Relaxed structures: Im-3m Li(100) on Pnnm NiSb2(010)

10 cells of Li(100) on 6 of NiSb2(010), with [02-1] along [001]; the film is strained by −0.1% and −0.9% in the plane and +1.1% along its normal. The learned potential PET-MAD placed the film on the substrate, for up to three pairs of terminations. DFT then relaxed up to 6 Å on each side of the interface, with the rest of the substrate held and the rest of the film rigid, and the same atoms of each slab alone.

The interface (Li70Ni24Sb48), relaxed in r2SCAN+rVV10:
142
Lattice="7.6959 0 0 0 15.516 0 0 0 35.84" pbc="T T F"
Sb 3.846 3.718 6.837
Sb 7.694 3.718 6.837
Sb 3.846 8.89 6.837
Sb 7.694 8.89 6.837
Sb 3.846 14.062 6.837
Sb 7.694 14.062 6.837
Ni 1.922 2.536 7.942
Ni 5.77 2.536 7.942
Ni 1.922 7.708 7.942
Ni 5.77 7.708 7.942
Ni 1.922 12.88 7.942
Ni 5.77 12.88 7.942
Sb 0 0.966 8.468
Sb 3.848 0.966 8.468
Sb 0 6.138 8.468
Sb 3.848 6.138 8.468
Sb 0 11.31 8.468
Sb 3.848 11.31 8.468
Sb 1.923 3.743 10.065
Sb 5.771 3.743 10.065
Sb 1.923 8.915 10.065
Sb 5.771 8.915 10.065
Sb 1.923 14.087 10.065
Sb 5.771 14.087 10.065
Ni 3.847 0.005 10.91
Ni 7.695 0.005 10.91
Ni 3.847 5.177 10.91
Ni 7.695 5.177 10.91
Ni 3.847 10.349 10.91
Ni 7.695 10.349 10.91
Sb 1.924 1.45 11.784
Sb 5.772 1.45 11.784
Sb 1.924 6.622 11.784
Sb 5.772 6.622 11.784
Sb 1.924 11.793 11.784
Sb 5.772 11.793 11.784
Sb 3.878 4.073 13.174
Sb 7.649 4.051 13.155
Sb 3.839 9.234 13.154
Sb 0.011 9.277 13.184
Sb 0.009 14.394 13.162
Sb 3.859 14.394 13.165
Ni 1.923 2.623 13.97
Ni 1.913 7.801 14.013
Ni 5.774 7.816 14.018
Ni 1.935 12.954 14.03
Ni 5.787 12.954 14.043
Ni 5.757 2.594 14.051
Sb 3.818 1.15 14.947
Sb 0.017 1.166 14.936
Sb 7.685 6.339 14.929
Sb 3.835 6.364 14.974
Sb 0.02 11.523 15.04
Sb 3.865 11.482 14.958
Sb 1.885 4.078 15.988
Sb 1.907 14.37 16.131
Sb 1.956 9.078 16.224
Sb 5.835 9.144 16.173
Sb 5.797 14.246 16.213
Sb 5.698 3.744 16.337
Ni 7.662 0.005 17.236
Ni 7.605 5.044 17.181
Ni 3.784 5.079 17.236
Ni 3.878 15.503 17.245
Ni 0.079 10.327 17.347
Ni 3.905 10.277 17.266
Li 0.056 7.463 17.42
Li 3.735 12.824 17.431
Li 3.823 7.579 17.522
Li 3.41 2.427 17.561
Li 0.414 2.463 17.563
Li 0.223 12.974 17.892
Sb 5.823 1.356 18.484
Sb 5.798 11.365 18.636
Sb 5.673 6.11 18.742
Sb 2.112 11.283 18.836
Sb 1.915 0.522 18.867
Li 1.8 8.681 18.919
Li 6.025 8.752 18.861
Li 5.479 14.156 18.925
Sb 1.753 5.3 18.956
Li 6.971 3.947 19.521
Li 4.244 3.963 19.57
Li 4.01 9.721 20.085
Li 2.607 13.705 20.064
Li 7.409 15.416 20.232
Li 1.657 2.79 20.328
Li 0.056 7.047 20.311
Li 0.114 10.459 20.265
Li 4.093 0.92 20.372
Li 3.367 6.657 20.525
Li 5.331 12.186 21.09
Li 6.386 2.095 21.791
Li 5.591 6.24 21.76
Li 2.693 11.332 21.793
Li 0.817 4.98 21.943
Li 1.88 0.434 22.009
Li 6.244 9.476 22.137
Li 0.241 12.991 22.065
Li 1.753 8.375 22.173
Li 3.531 3.514 22.339
Li 4.973 14.599 22.297
Li 4.17 1.214 23.88
Li 1.091 2.765 23.88
Li 5.709 4.317 23.88
Li 2.631 5.868 23.88
Li 7.248 7.42 23.88
Li 4.17 8.972 23.88
Li 1.091 10.523 23.88
Li 5.709 12.075 23.88
Li 2.631 13.626 23.88
Li 7.248 15.178 23.88
Li 1.86 0.439 25.582
Li 6.477 1.991 25.582
Li 3.399 3.543 25.582
Li 0.321 5.094 25.582
Li 4.938 6.646 25.582
Li 1.86 8.197 25.582
Li 6.477 9.749 25.582
Li 3.399 11.301 25.582
Li 0.321 12.852 25.582
Li 4.938 14.404 25.582
Li 4.169 1.219 27.281
Li 1.091 2.771 27.281
Li 5.709 4.322 27.281
Li 2.63 5.874 27.281
Li 7.248 7.426 27.281
Li 4.169 8.977 27.281
Li 1.091 10.529 27.281
Li 5.709 12.08 27.281
Li 2.63 13.632 27.281
Li 7.248 15.184 27.281
Li 1.859 0.444 29.149
Li 6.477 1.995 29.149
Li 3.398 3.547 29.149
Li 0.32 5.098 29.149
Li 4.938 6.65 29.149
Li 1.859 8.202 29.149
Li 6.477 9.753 29.149
Li 3.398 11.305 29.149
Li 0.32 12.856 29.149
Li 4.938 14.408 29.149

The strained slab of Im-3m Li(100) alone (Li70), relaxed in r2SCAN+rVV10:
70
Lattice="7.6959 0 0 0 15.516 0 0 0 24" pbc="T T F"
Li 0.326 12.901 6.734
Li 1.859 0.505 6.762
Li 6.482 2.037 6.774
Li 3.409 3.591 6.755
Li 0.325 5.141 6.755
Li 4.935 6.702 6.753
Li 1.857 8.264 6.771
Li 6.476 9.801 6.764
Li 3.411 11.352 6.776
Li 4.931 14.459 6.775
Li 4.162 1.263 8.626
Li 1.102 2.828 8.628
Li 5.716 4.386 8.621
Li 2.633 5.917 8.618
Li 7.243 7.468 8.621
Li 4.178 9.017 8.627
Li 1.085 10.591 8.625
Li 5.731 12.133 8.617
Li 2.615 13.681 8.627
Li 7.261 15.214 8.623
Li 1.86 0.494 10.317
Li 6.48 2.039 10.303
Li 3.407 3.595 10.317
Li 0.325 5.148 10.316
Li 4.935 6.696 10.319
Li 1.858 8.248 10.307
Li 6.48 9.795 10.316
Li 3.409 11.35 10.304
Li 0.321 12.899 10.33
Li 4.937 14.453 10.309
Li 4.169 1.263 11.996
Li 1.091 2.815 11.996
Li 5.708 4.366 11.996
Li 2.63 5.918 11.996
Li 7.247 7.47 11.996
Li 4.169 9.021 11.996
Li 1.091 10.573 11.996
Li 5.708 12.124 11.996
Li 2.63 13.676 11.996
Li 7.247 15.228 11.996
Li 1.859 0.489 13.698
Li 6.477 2.041 13.698
Li 3.398 3.592 13.698
Li 0.32 5.144 13.698
Li 4.937 6.696 13.698
Li 1.859 8.247 13.698
Li 6.477 9.799 13.698
Li 3.398 11.35 13.698
Li 0.32 12.902 13.698
Li 4.937 14.454 13.698
Li 4.169 1.269 15.398
Li 1.09 2.82 15.398
Li 5.708 4.372 15.398
Li 2.63 5.924 15.398
Li 7.247 7.475 15.398
Li 4.169 9.027 15.398
Li 1.09 10.578 15.398
Li 5.708 12.13 15.398
Li 2.63 13.682 15.398
Li 7.247 15.233 15.398
Li 1.858 0.493 17.266
Li 6.476 2.045 17.266
Li 3.398 3.597 17.266
Li 0.319 5.148 17.266
Li 4.937 6.7 17.266
Li 1.858 8.251 17.266
Li 6.476 9.803 17.266
Li 3.398 11.355 17.266
Li 0.319 12.906 17.266
Li 4.937 14.458 17.266
